Relaxed structures: I4/mmm La2BiO2(101) on Fd-3m ZrW2(100)

3 cells of La2BiO2(101) on 3 of ZrW2(100), with [1-1-1] along [001]; the film is strained by +1.3% and −4.2% in the plane and +1.8% along its normal. The learned potential PET-MAD placed the film on the substrate, for up to three pairs of terminations. DFT then relaxed up to 6 Å on each side of the interface, with the rest of the substrate held and the rest of the film rigid, and the same atoms of each slab alone.

The interface (9 Bi, 18 La, 18 O, 42 W and 21 Zr atoms), relaxed in r2SCAN+rVV10:
108
Lattice="5.3788 5.3788 0 -10.7576 5.3788 0 0 0 38.4" pbc="T T F"
W -8.065 4.115 7.106
W -2.686 4.115 7.106
W 2.692 4.115 7.106
W -8.064 6.639 7.108
W -2.686 6.639 7.108
W 2.693 6.639 7.108
Zr -10.755 5.379 7.935
Zr -5.376 5.379 7.935
Zr 0.003 5.379 7.935
W -4.033 2.691 8.818
W -1.334 2.688 8.816
W 1.346 2.691 8.818
W -6.713 8.067 8.816
W -4.033 8.07 8.818
W -1.334 8.067 8.816
Zr -8.064 5.377 9.773
Zr -2.685 5.377 9.773
Zr 2.694 5.377 9.773
W 0.002 1.34 10.716
W -5.376 4.033 10.717
W 0.002 4.033 10.717
W -5.377 6.719 10.716
W 0.002 6.719 10.716
W -5.376 9.412 10.717
Zr -2.689 2.687 11.665
Zr -8.068 8.066 11.665
Zr -2.689 8.066 11.665
W -9.413 5.379 12.632
W -6.723 5.379 12.632
W -4.034 5.379 12.632
W -1.345 5.379 12.632
W 1.345 5.379 12.632
W 4.034 5.379 12.632
Zr -5.379 2.689 13.582
Zr 0 2.689 13.582
Zr -5.379 8.068 13.582
W -2.697 4.025 14.529
W 2.696 4.032 14.544
W -8.062 6.729 14.53
W -2.691 6.722 14.53
W 2.677 6.716 14.54
W -2.688 9.405 14.527
Zr -10.748 5.385 15.458
Zr -5.388 5.356 15.485
Zr 0.003 5.384 15.528
W -1.354 2.715 16.418
W 1.365 2.714 16.446
W -4.061 8.079 16.445
W -4.034 2.666 16.486
W -6.717 8.044 16.51
W -1.332 8.065 16.453
Zr -2.707 5.372 17.237
Zr -8.061 5.365 17.287
Zr 2.701 5.351 17.329
W -5.358 9.624 18.248
W 0 1.396 18.261
W -5.428 6.586 18.259
W -5.343 3.976 18.429
W -0.033 4.017 18.412
W 0.046 6.771 18.48
Zr -2.733 8.164 18.988
Zr -2.507 2.644 19.266
Zr -8.214 7.788 19.348
Bi -2.135 5.558 20.138
Bi 1.818 5.164 20.291
Bi -5.327 8.287 20.701
O -8.643 6.886 21.209
O -2.029 2.562 21.388
La -0.3 1.012 21.53
O -5.345 4.608 21.673
La -7.522 4.831 21.65
La -4.345 2.64 22.056
La -1.038 4.291 23.036
La 2.738 2.826 23.117
La -4.465 6.196 23.119
O 0.369 2.502 23.316
O -6.839 6.205 23.432
O -3.279 4.188 23.518
Bi -1.522 7.757 24.364
Bi -4.77 9.567 24.375
Bi 2.273 5.94 24.503
O -1.161 3.939 25.403
O -4.767 5.721 25.449
O -8.334 7.583 25.41
La 0.115 2.005 25.726
La -7.09 5.607 25.741
La -3.498 3.762 25.832
La 3.24 3.768 26.966
La -0.345 5.561 26.966
La -3.931 7.354 26.966
O 0.912 3.611 27.388
O -2.674 5.404 27.388
O -6.26 7.197 27.388
Bi -2.496 1.662 28.702
Bi -6.082 3.455 28.702
Bi -9.668 5.248 28.702
O 2.969 3.22 29.341
O -0.617 5.014 29.341
O -4.203 6.806 29.341
La 0.651 3.079 29.609
La -2.935 4.872 29.609
La -6.52 6.665 29.609
La 3.697 4.627 30.906
La 0.111 6.42 30.906
La -3.475 8.213 30.906
O 1.44 4.603 31.329
O -2.146 6.396 31.329
O -5.732 8.189 31.329

The strained slab of I4/mmm La2BiO2(101) alone (9 Bi, 18 La and 18 O atoms), relaxed in r2SCAN+rVV10:
45
Lattice="5.3788 5.3788 0 -10.7576 5.3788 0 0 0 24" pbc="T T F"
O -5.132 5.005 7.137
Bi 1.94 5.314 7.098
Bi -1.603 7.102 7.088
Bi -5.182 8.877 7.082
O -1.547 3.192 7.159
O -8.737 6.793 7.152
La -3.803 3.196 7.31
La -7.39 4.995 7.293
La -0.241 1.365 7.362
La -0.833 4.508 8.941
La -4.413 6.305 8.936
La -8.001 8.107 8.924
O 0.387 2.512 9.278
O -3.201 4.304 9.263
O -6.785 6.098 9.25
Bi 2.319 6.001 10.047
Bi -1.263 7.795 10.043
Bi -4.845 9.584 10.043
O -1.152 3.922 11.263
O -4.736 5.72 11.255
O -8.315 7.518 11.254
La 0.108 1.961 11.5
La -3.483 3.754 11.496
La -7.068 5.553 11.482
La 3.254 3.739 12.707
La -0.332 5.532 12.707
La -3.917 7.325 12.707
O 0.926 3.583 13.13
O -2.66 5.376 13.13
O -6.246 7.168 13.13
Bi -2.482 1.633 14.443
Bi -6.068 3.426 14.443
Bi -9.654 5.219 14.443
O 2.983 3.192 15.083
O -0.603 4.985 15.083
O -4.189 6.778 15.083
La 0.665 3.05 15.35
La -2.921 4.843 15.35
La -6.507 6.636 15.35
La 3.711 4.598 16.647
La 0.125 6.391 16.647
La -3.461 8.184 16.647
O 1.454 4.574 17.07
O -2.132 6.367 17.07
O -5.718 8.16 17.07

The interface (9 Bi, 18 La, 18 O, 42 W and 21 Zr atoms), relaxed in r2SCAN+rVV10:
108
Lattice="5.3788 5.3788 0 -10.7576 5.3788 0 0 0 38.4" pbc="T T F"
Zr -5.366 2.688 7.032
Zr 0.013 2.688 7.032
Zr -5.366 8.067 7.032
W -8.06 4.049 7.794
W -2.681 4.049 7.794
W 2.698 4.049 7.794
W -8.062 6.711 7.797
W -2.683 6.711 7.797
W 2.696 6.711 7.797
Zr -5.374 5.374 8.698
Zr 0.005 5.374 8.698
Zr -5.374 10.753 8.698
W -4.032 2.69 9.645
W -1.337 2.689 9.644
W 1.347 2.69 9.645
W -6.716 8.068 9.644
W -4.032 8.069 9.645
W -1.337 8.068 9.644
Zr -8.066 5.377 10.585
Zr -2.687 5.377 10.585
Zr 2.692 5.377 10.585
W 0.002 1.335 11.542
W -5.377 4.04 11.541
W 0.002 4.04 11.541
W -5.376 6.714 11.542
W 0.002 6.714 11.542
W -5.377 9.418 11.541
Zr -2.689 2.689 12.495
Zr 2.689 2.689 12.495
Zr -2.689 8.068 12.495
W -9.413 5.379 13.446
W -6.723 5.379 13.446
W -4.034 5.379 13.446
W -1.345 5.379 13.446
W 1.345 5.379 13.446
W 4.034 5.379 13.446
Zr -5.378 2.695 14.401
Zr -0.002 2.688 14.383
Zr -5.38 8.067 14.401
W -2.692 4.045 15.34
W -8.067 6.713 15.348
W -8.063 4.033 15.366
W 2.692 4.035 15.367
W -2.683 6.742 15.36
W 2.675 6.708 15.354
Zr -5.378 5.383 16.282
Zr -0.007 5.397 16.296
Zr -5.389 10.73 16.302
W -4.029 2.668 17.235
W -1.351 2.654 17.224
W 1.302 2.676 17.194
W -6.726 8.101 17.285
W -4.023 8.118 17.287
W -1.302 8.075 17.321
Zr -2.686 5.406 18.107
Zr -8.047 5.375 18.163
Zr 2.646 5.36 18.243
W -5.349 6.641 18.941
W -0.092 1.179 18.989
W -0.103 4.22 18.976
W -5.229 4.113 19.093
W -0.098 6.667 19.259
W -5.107 9.529 19.282
Bi 2.196 2.653 19.896
Bi -2.623 2.828 19.996
Bi -6.455 5.482 21.175
O -0.539 7.014 21.228
O -4.485 9.136 21.186
La -2.9 7.272 21.292
La 0.636 4.984 22.043
O 2.87 5.107 21.962
La -6.606 8.653 22.258
La -1.724 1.404 23.238
La -5.278 3.141 23.161
La -8.889 5.043 23.239
O -2.255 8.46 23.357
O 1.325 6.634 23.606
O -5.747 10.276 23.689
Bi -2.288 4.807 24.292
Bi -5.337 6.433 24.528
Bi 1.479 2.872 24.58
O -9.047 4.524 25.544
O -0.145 8.094 25.518
O 3.444 6.309 25.57
La -2.436 7.948 25.845
La 1.121 6.14 25.93
La -6.024 9.732 25.974
La -1.075 2.549 27.073
La -4.661 4.342 27.073
La -8.247 6.135 27.073
O 0.182 0.599 27.496
O -3.404 2.392 27.496
O -6.99 4.185 27.496
Bi 2.152 4.029 28.809
Bi -1.433 5.822 28.809
Bi -5.019 7.615 28.809
O -1.347 2.002 29.449
O -4.933 3.794 29.449
O -8.519 5.587 29.449
La -0.079 0.067 29.716
La -3.665 1.86 29.716
La -7.251 3.653 29.716
La -0.619 3.408 31.013
La -4.205 5.201 31.013
La -7.791 6.994 31.013
O 0.71 1.591 31.436
O -2.876 3.384 31.436
O -6.462 5.177 31.436

The interface (9 Bi, 18 La, 18 O, 42 W and 21 Zr atoms), relaxed in r2SCAN+rVV10:
108
Lattice="5.3788 5.3788 0 -10.7576 5.3788 0 0 0 38.4" pbc="T T F"
Zr -5.366 2.688 7.309
Zr 0.013 2.688 7.309
Zr -5.366 8.067 7.309
W -8.06 4.049 8.072
W -2.681 4.049 8.072
W 2.698 4.049 8.072
W -8.062 6.711 8.075
W -2.683 6.711 8.075
W 2.696 6.711 8.075
Zr -5.374 5.374 8.976
Zr 0.005 5.374 8.976
Zr -5.374 10.753 8.976
W -4.032 2.69 9.922
W -1.337 2.689 9.921
W 1.347 2.69 9.922
W -6.716 8.068 9.921
W -4.032 8.069 9.922
W -1.337 8.068 9.921
Zr -8.066 5.377 10.862
Zr -2.687 5.377 10.862
Zr 2.692 5.377 10.862
W 0.002 1.335 11.82
W -5.377 4.04 11.818
W 0.002 4.04 11.818
W -5.376 6.714 11.82
W 0.002 6.714 11.82
W -5.377 9.418 11.818
Zr -2.689 2.689 12.773
Zr 2.689 2.689 12.773
Zr -2.689 8.068 12.773
W -9.413 5.379 13.724
W -6.723 5.379 13.724
W -4.034 5.379 13.724
W -1.345 5.379 13.724
W 1.345 5.379 13.724
W 4.034 5.379 13.724
Zr -5.379 2.7 14.684
Zr -0.004 2.677 14.664
Zr -5.37 8.062 14.671
W -2.688 4.036 15.612
W 2.675 4.014 15.612
W -8.066 6.7 15.63
W -2.682 6.745 15.639
W 2.671 6.725 15.609
W -8.06 4.039 15.657
Zr 0.001 5.378 16.535
Zr -5.357 5.376 16.589
Zr -5.39 10.717 16.558
W -1.345 2.702 17.522
W 1.33 2.652 17.511
W -6.749 8.029 17.514
W -4.028 2.697 17.577
W -4.002 8.085 17.589
W -1.323 8.085 17.571
Zr -2.641 5.353 18.41
Zr 2.63 5.368 18.412
Zr -8.034 5.433 18.704
W -0.219 1.061 19.091
W 0.227 4.089 19.348
W -5.196 4.214 19.283
W -0.15 6.593 19.342
W -5.208 6.686 19.346
W -5.572 9.274 19.396
O -7.971 5.343 20.849
O -0.771 7.074 21.145
O 0.679 3.572 21.197
La -2.751 8.407 21.336
La 0.822 1.201 21.614
La -1.273 4.788 21.957
La -6.358 6.218 22.618
La 2.489 4.435 22.674
La -4.625 2.613 22.793
O -6.541 3.898 22.961
O -8.3 7.508 22.963
O 0.534 5.66 23.118
Bi -4.967 9.417 24.012
Bi -1.409 2.156 24.13
Bi -3.251 5.975 24.203
O 2.001 4.161 24.978
O -6.941 5.981 24.953
O 0.195 7.758 25.018
La -7.113 3.681 25.315
La -8.863 7.231 25.331
La 0.055 5.419 25.435
La -3.635 3.189 26.688
La 3.537 4.982 26.688
La -5.428 6.775 26.688
O -5.57 4.438 26.947
O 1.602 6.231 26.947
O -7.363 8.024 26.947
Bi -0.457 2.796 28.235
Bi -2.25 6.382 28.235
Bi -4.043 9.968 28.235
O -4.17 2.9 28.95
O 3.002 4.693 28.95
O -5.963 6.486 28.95
La -6.142 4.139 29.275
La 1.03 5.932 29.275
La -7.935 7.725 29.275
La -3.007 3.537 30.87
La 4.165 5.33 30.87
La -4.8 7.122 30.87
O -4.825 4.862 31.039
O 2.346 6.655 31.039
O -6.618 8.448 31.039
Bi 0.27 3.141 31.168
Bi -8.695 4.934 31.168
Bi -1.523 6.727 31.168

The strained slab of I4/mmm La2BiO2(101) alone (9 Bi, 18 La and 18 O atoms), relaxed in r2SCAN+rVV10:
45
Lattice="5.3788 5.3788 0 -10.7576 5.3788 0 0 0 23.04" pbc="T T F"
O 0.898 3.652 6.52
O -8.069 5.449 6.52
O -0.9 7.241 6.519
La 0.864 1.399 6.931
La -0.926 4.987 6.925
La -2.722 8.575 6.928
La -4.721 2.668 8.2
La 2.453 4.459 8.201
La -6.512 6.255 8.203
O -6.648 3.938 8.469
O 0.53 5.732 8.466
O -8.441 7.521 8.471
Bi -1.476 2.272 9.248
Bi -3.26 5.83 9.247
Bi -5.059 9.428 9.244
O 1.895 4.183 10.411
O -7.071 5.976 10.412
O 0.097 7.767 10.412
La 1.749 1.867 10.843
La -7.215 3.659 10.842
La -0.043 5.452 10.841
La -3.664 3.224 12.049
La 3.507 5.018 12.049
La -5.457 6.81 12.049
O -5.599 4.473 12.308
O 1.573 6.266 12.308
O -7.392 8.059 12.308
Bi -0.486 2.832 13.596
Bi -2.279 6.418 13.596
Bi -4.072 10.003 13.596
O -4.199 2.936 14.311
O 2.973 4.729 14.311
O -5.992 6.521 14.311
La -6.171 4.175 14.636
La 1.001 5.968 14.636
La -7.964 7.761 14.636
La -3.036 3.572 16.231
La 4.136 5.365 16.231
La -4.829 7.158 16.231
O -4.854 4.898 16.4
O 2.317 6.691 16.4
O -6.647 8.484 16.4
Bi 0.24 3.177 16.529
Bi -8.724 4.97 16.529
Bi -1.553 6.763 16.529
